Relaxed point defects in FeGa4Ge3Ni24 (Pm-3m)

Each is one defect in a periodic cell, named by the atoms that it adds and removes. Nearby atoms may have rearranged, and its site needn't be the most stable one. Unless it was free, the lattice is the bulk crystal's, which may come from another functional.

One interstitial H atom (Fe2Ga8Ge6HNi48, net moment 19.7 μB), relaxed in r2SCAN with the lattice free:
65
Lattice="7.0736 7.0736 -0.0004 0 7.0731 7.0731 7.0731 -7.0731 0" pbc="T T T"
Ni 5.331 -5.298 0.018
Ge 3.561 -3.515 0.025
Ga 7.089 -3.522 0.016
Ni 8.85 -1.75 0.018
Ni 1.778 -1.745 0.018
Ni 5.327 -1.749 0.017
Fe 0.016 0.013 0.016
Ga 3.554 0.013 0.016
Fe 7.077 0.001 0.028
Ga 10.631 0.009 0.02
Ni 1.777 1.774 0.015
Ni 5.325 1.775 0.018
Ni 8.853 1.777 0.044
Ge 3.554 3.551 0.016
Ga 7.085 3.555 0.02
Ni 5.329 5.327 0.016
Ni 5.321 -3.523 1.784
Ni 3.553 -1.755 1.784
Ni 7.088 -1.749 1.778
Ni 1.778 0.011 1.773
Ni 5.327 0.012 1.778
Ni 8.85 0.011 1.779
Ni 0.013 1.775 1.773
Ni 3.556 1.783 1.78
Ni 7.087 1.775 1.779
Ni 10.628 1.781 1.787
Ni 1.785 3.553 1.78
Ni 5.322 3.552 1.783
Ni 8.857 3.553 1.787
Ni 3.555 5.32 1.783
Ni 7.089 5.327 1.775
Ni 5.329 7.086 1.775
Ge 7.079 -3.515 3.544
Ge 3.561 0.004 3.544
Ni 1.786 1.783 3.522
Ni 5.324 1.783 3.549
Ga 3.56 3.557 3.545
Ni 1.785 5.322 3.549
Ni 5.322 5.32 3.55
Ni 8.857 5.315 3.549
Ga 7.085 7.083 3.547
Ni 5.317 8.854 3.549
Ni 5.321 -1.755 3.552
Ga 7.089 0.013 3.551
Ni 8.857 1.781 3.553
Ge 7.088 3.551 3.551
Ga 10.626 3.551 3.551
Ge 3.554 7.086 3.551
Ni 5.331 0.011 5.327
Ni 3.582 1.783 5.319
Ni 7.089 1.774 5.328
Ni 8.857 3.549 5.321
Ni 1.786 3.58 5.319
Ni 5.324 3.553 5.32
Ni 0.013 5.329 5.327
Ni 3.556 5.322 5.32
Ni 7.087 5.323 5.328
Ni 10.628 5.315 5.321
Ni 1.777 7.087 5.328
Ni 5.325 7.084 5.328
Ni 8.853 7.058 5.325
Ni 3.552 8.855 5.321
Ni 7.06 8.85 5.325
H 8.861 8.859 5.316
Ni 5.317 10.626 5.321
